Relaxed structures from a DFT study of cyclo[CH2CH2CH2CHCH] adsorbed on Co(0001)

They can include metastable forms and reference structures, such as a clean host or a free molecule. Learned potentials proposed many of the starting structures, and made any amorphous part.

A slab (C5Co64H8, net moment 103.3 μB), relaxed in rev-vdW-DF2 with the first 32 atoms held:
77
Lattice="9.913 0 0 -4.9565 8.5849 0 0 0 22.5" pbc="T T F"
Co 0 1.431 6
Co 2.478 1.431 6
Co 4.957 1.431 6
Co 7.435 1.431 6
Co -1.239 3.577 6
Co 1.239 3.577 6
Co 3.717 3.577 6
Co 6.196 3.577 6
Co -2.478 5.723 6
Co 0 5.723 6
Co 2.478 5.723 6
Co 4.957 5.723 6
Co -3.717 7.87 6
Co -1.239 7.87 6
Co 1.239 7.87 6
Co 3.717 7.87 6
Co 1.239 0.715 8.001
Co 3.717 0.715 8.001
Co 6.196 0.715 8.001
Co 8.674 0.715 8.001
Co 0 2.862 8.001
Co 2.478 2.862 8.001
Co 4.957 2.862 8.001
Co 7.435 2.862 8.001
Co -1.239 5.008 8.001
Co 1.239 5.008 8.001
Co 3.717 5.008 8.001
Co 6.196 5.008 8.001
Co -2.478 7.154 8.001
Co 0 7.154 8.001
Co 2.478 7.154 8.001
Co 4.957 7.154 8.001
Co 0.01 1.426 10.031
Co 2.486 1.425 10.037
Co 7.444 1.429 10.04
Co -1.233 3.572 10.038
Co 1.251 3.574 10.033
Co 3.734 3.564 10.039
Co 0.005 5.722 10.032
Co 2.482 5.722 10.027
Co -3.71 7.868 10.036
Co -1.232 7.867 10.037
Co 1.246 7.867 10.034
Co 3.729 7.861 10.039
Co 4.963 1.44 10.051
Co 6.204 3.578 10.056
Co -2.487 5.71 10.053
Co 4.984 5.71 10.05
Co 3.681 5.028 11.936
Co 1.247 0.717 11.977
Co 3.722 0.718 11.983
Co 6.201 0.694 11.969
Co 8.687 0.708 11.97
Co 7.454 2.849 11.992
Co 0.019 2.854 11.962
Co 2.478 2.858 11.972
Co 4.962 2.868 12.035
Co -1.214 5.018 11.962
Co 1.241 5.007 11.973
Co -2.469 7.167 11.967
Co 0.005 7.159 11.977
Co 2.476 7.161 11.977
Co 4.961 7.152 11.977
Co 6.2 5.023 12.112
C 5.929 3.876 13.826
H 5.011 3.223 13.917
H 7.804 2.662 14.143
C 5.734 5.287 14.081
H -1.283 4.931 14.199
H 4.717 5.679 14.225
C 7.141 3.404 14.643
H -2.715 6.79 14.791
C -2.024 4.698 14.997
C -3.105 5.789 15.035
H 6.763 2.892 15.548
H -1.449 4.619 15.931
H 6.362 5.855 16.046

A slab (C5Co64H8, net moment 103.3 μB), relaxed in rev-vdW-DF2 with the first 32 atoms held:
77
Lattice="9.913 0 0 -4.9565 8.5849 0 0 0 22.5" pbc="T T F"
Co 0 1.431 6
Co 2.478 1.431 6
Co 4.957 1.431 6
Co 7.435 1.431 6
Co -1.239 3.577 6
Co 1.239 3.577 6
Co 3.717 3.577 6
Co 6.196 3.577 6
Co -2.478 5.723 6
Co 0 5.723 6
Co 2.478 5.723 6
Co 4.957 5.723 6
Co -3.717 7.87 6
Co -1.239 7.87 6
Co 1.239 7.87 6
Co 3.717 7.87 6
Co 1.239 0.715 8.001
Co 3.717 0.715 8.001
Co 6.196 0.715 8.001
Co 8.674 0.715 8.001
Co 0 2.862 8.001
Co 2.478 2.862 8.001
Co 4.957 2.862 8.001
Co 7.435 2.862 8.001
Co -1.239 5.008 8.001
Co 1.239 5.008 8.001
Co 3.717 5.008 8.001
Co 6.196 5.008 8.001
Co -2.478 7.154 8.001
Co 0 7.154 8.001
Co 2.478 7.154 8.001
Co 4.957 7.154 8.001
Co 0.003 1.427 10.037
Co 2.488 1.427 10.04
Co 7.425 1.416 10.05
Co -1.228 3.578 10.027
Co 1.248 3.576 10.034
Co 3.734 3.57 10.05
Co 6.191 3.571 10.038
Co -2.471 5.718 10.033
Co 0.01 5.723 10.033
Co 2.486 5.72 10.037
Co 4.963 5.721 10.037
Co -3.711 7.866 10.031
Co -1.231 7.871 10.04
Co 3.728 7.865 10.035
Co 4.968 1.425 10.056
Co 1.248 7.886 10.054
Co 7.479 2.884 11.937
Co 1.235 0.711 11.97
Co 3.705 0.711 11.994
Co 8.679 0.713 11.976
Co 0.015 2.863 11.975
Co 2.463 2.872 11.968
Co 4.963 2.861 12.029
Co -1.232 5.011 11.974
Co 1.248 5.006 11.978
Co 3.724 5.008 11.981
Co 6.202 5.013 11.97
Co -2.483 7.145 11.962
Co 0.007 7.134 11.965
Co 2.493 7.144 11.967
Co 4.965 7.15 11.978
Co 6.214 0.712 12.116
C 5.326 1.553 13.806
H 5.204 2.679 13.882
H 3.352 0.511 14.142
C 6.654 1.049 14.081
H 7.484 1.756 14.219
H -0.018 7.279 14.24
C 4.322 0.742 14.64
H 2.3 7.642 14.837
C 0.133 8.054 15.024
C 1.611 8.472 15.06
H 4.053 1.343 15.529
H -0.218 7.611 15.967
H 6.837 0.269 16.064

A slab (C5Co64H8, net moment 103.3 μB), relaxed in rev-vdW-DF2 with the first 32 atoms held:
77
Lattice="9.913 0 0 -4.9565 8.5849 0 0 0 22.5" pbc="T T F"
Co 0 1.431 6
Co 2.478 1.431 6
Co 4.957 1.431 6
Co 7.435 1.431 6
Co -1.239 3.577 6
Co 1.239 3.577 6
Co 3.717 3.577 6
Co 6.196 3.577 6
Co -2.478 5.723 6
Co 0 5.723 6
Co 2.478 5.723 6
Co 4.957 5.723 6
Co -3.717 7.87 6
Co -1.239 7.87 6
Co 1.239 7.87 6
Co 3.717 7.87 6
Co 1.239 0.715 8.001
Co 3.717 0.715 8.001
Co 6.196 0.715 8.001
Co 8.674 0.715 8.001
Co 0 2.862 8.001
Co 2.478 2.862 8.001
Co 4.957 2.862 8.001
Co 7.435 2.862 8.001
Co -1.239 5.008 8.001
Co 1.239 5.008 8.001
Co 3.717 5.008 8.001
Co 6.196 5.008 8.001
Co -2.478 7.154 8.001
Co 0 7.154 8.001
Co 2.478 7.154 8.001
Co 4.957 7.154 8.001
Co 0.01 1.427 10.036
Co 2.488 1.44 10.046
Co 4.968 1.424 10.025
Co 7.444 1.426 10.034
Co -1.226 3.569 10.043
Co 3.714 3.563 10.046
Co 6.204 3.573 10.034
Co -2.468 5.717 10.038
Co 0.014 5.716 10.043
Co 2.486 5.716 10.037
Co 4.964 5.715 10.041
Co -3.706 7.867 10.041
Co -1.231 7.864 10.034
Co 1.248 7.864 10.034
Co 3.729 7.862 10.028
Co 1.249 3.571 10.074
Co 1.258 0.696 11.975
Co 3.734 0.716 11.961
Co 6.2 0.712 11.972
Co 8.664 0.694 11.964
Co -0.028 2.817 12.008
Co 4.964 2.847 11.961
Co 7.426 2.855 11.975
Co -1.24 5.008 11.972
Co 3.744 5.001 11.975
Co 6.207 5 11.979
Co 1.264 5.053 12.009
Co -2.466 7.147 11.979
Co 4.963 7.15 11.977
Co 0.002 7.164 11.975
Co 2.492 7.172 11.964
Co 2.441 2.883 12.1
C 1.282 2.704 13.8
H 0.147 2.81 13.831
C 2.016 3.961 13.806
H 1.369 4.898 13.838
H 3.958 1.98 14.515
H 1.876 0.735 14.656
H 4.02 4.404 14.672
C 1.829 1.805 14.913
C 3.064 3.918 14.922
C 3.214 2.412 15.21
H 1.164 1.903 15.792
H 2.649 4.443 15.804
H 3.554 2.208 16.235

A slab (C5Co64H8, net moment 103.3 μB), relaxed in rev-vdW-DF2 with the first 32 atoms held:
77
Lattice="9.913 0 0 -4.9565 8.5849 0 0 0 22.5" pbc="T T F"
Co 0 1.431 6
Co 2.478 1.431 6
Co 4.957 1.431 6
Co 7.435 1.431 6
Co -1.239 3.577 6
Co 1.239 3.577 6
Co 3.717 3.577 6
Co 6.196 3.577 6
Co -2.478 5.723 6
Co 0 5.723 6
Co 2.478 5.723 6
Co 4.957 5.723 6
Co -3.717 7.87 6
Co -1.239 7.87 6
Co 1.239 7.87 6
Co 3.717 7.87 6
Co 1.239 0.715 8.001
Co 3.717 0.715 8.001
Co 6.196 0.715 8.001
Co 8.674 0.715 8.001
Co 0 2.862 8.001
Co 2.478 2.862 8.001
Co 4.957 2.862 8.001
Co 7.435 2.862 8.001
Co -1.239 5.008 8.001
Co 1.239 5.008 8.001
Co 3.717 5.008 8.001
Co 6.196 5.008 8.001
Co -2.478 7.154 8.001
Co 0 7.154 8.001
Co 2.478 7.154 8.001
Co 4.957 7.154 8.001
Co 0.008 1.425 10.03
Co 2.489 1.428 10.026
Co 4.964 1.426 10.039
Co 7.44 1.426 10.038
Co -1.23 3.567 10.028
Co 1.248 3.574 10.034
Co 3.728 3.572 10.031
Co 6.203 3.582 10.042
Co 0.014 5.722 10.024
Co 2.489 5.72 10.029
Co 1.244 7.867 10.04
Co 3.735 7.861 10.048
Co -2.475 5.729 10.055
Co 4.972 5.722 10.057
Co -3.704 7.853 10.059
Co -1.251 7.856 10.053
Co 1.249 0.748 11.95
Co -1.194 4.977 11.938
Co 3.726 0.717 11.968
Co 6.2 0.717 11.983
Co 8.67 0.727 11.968
Co 0.01 2.857 11.976
Co 2.487 2.863 11.97
Co 4.959 2.859 11.976
Co 7.443 2.853 11.974
Co 1.252 5.004 11.973
Co 3.699 4.987 11.959
Co 6.209 5.001 12.029
Co 2.467 7.149 11.967
Co 0.008 7.154 11.975
Co 4.946 7.165 12.033
Co -2.457 7.15 12.099
C -3.47 6.266 13.764
H 6.497 5.138 13.888
H 4.591 7.577 13.867
C -2.252 6.985 14.101
H 2.285 0.535 14.398
H -1.349 6.416 14.35
C 5.265 6.918 14.503
H 4.587 6.158 14.918
C -2.603 8.183 14.982
C -3.983 7.817 15.566
H 0.367 0.113 15.82
H -1.841 8.355 15.758
H -3.849 7.223 16.485

A slab (C5Co64H8, net moment 103.3 μB), relaxed in rev-vdW-DF2 with the first 32 atoms held:
77
Lattice="9.913 0 0 -4.9565 8.5849 0 0 0 22.5" pbc="T T F"
Co 0 1.431 6
Co 2.478 1.431 6
Co 4.957 1.431 6
Co 7.435 1.431 6
Co -1.239 3.577 6
Co 1.239 3.577 6
Co 3.717 3.577 6
Co 6.196 3.577 6
Co -2.478 5.723 6
Co 0 5.723 6
Co 2.478 5.723 6
Co 4.957 5.723 6
Co -3.717 7.87 6
Co -1.239 7.87 6
Co 1.239 7.87 6
Co 3.717 7.87 6
Co 1.239 0.715 8.001
Co 3.717 0.715 8.001
Co 6.196 0.715 8.001
Co 8.674 0.715 8.001
Co 0 2.862 8.001
Co 2.478 2.862 8.001
Co 4.957 2.862 8.001
Co 7.435 2.862 8.001
Co -1.239 5.008 8.001
Co 1.239 5.008 8.001
Co 3.717 5.008 8.001
Co 6.196 5.008 8.001
Co -2.478 7.154 8.001
Co 0 7.154 8.001
Co 2.478 7.154 8.001
Co 4.957 7.154 8.001
Co 0.007 1.43 10.04
Co 2.489 1.437 10.048
Co 4.966 1.425 10.037
Co 7.443 1.425 10.031
Co -1.226 3.572 10.04
Co 3.72 3.563 10.039
Co 6.202 3.573 10.034
Co -2.465 5.721 10.034
Co 2.468 5.709 10.049
Co 4.97 5.721 10.027
Co -3.708 7.866 10.034
Co -1.231 7.865 10.037
Co 1.249 7.867 10.036
Co 3.722 7.861 10.038
Co 1.247 3.577 10.055
Co 0.026 5.71 10.054
Co 3.766 5.027 11.937
Co 1.245 0.692 11.968
Co 3.726 0.715 11.982
Co 6.203 0.716 11.976
Co 8.674 0.706 11.971
Co -0.006 2.848 11.994
Co 2.486 2.861 12.03
Co 4.97 2.856 11.973
Co 7.43 2.855 11.963
Co -1.25 5.018 11.965
Co 6.207 5.005 11.974
Co 2.482 7.15 11.978
Co -2.471 7.157 11.978
Co 0.002 7.166 11.966
Co 4.97 7.16 11.975
Co 1.249 5.018 12.111
C 1.53 3.846 13.81
H 2.437 3.17 13.889
C 1.772 5.25 14.07
H -0.362 2.673 14.17
H -1.126 4.966 14.229
H 2.804 5.604 14.21
C 0.326 3.401 14.655
H 0.359 6.788 14.81
C -0.384 4.713 15.019
C 0.726 5.776 15.044
H 0.713 2.885 15.553
H -0.947 4.648 15.961
H 1.191 5.825 16.047
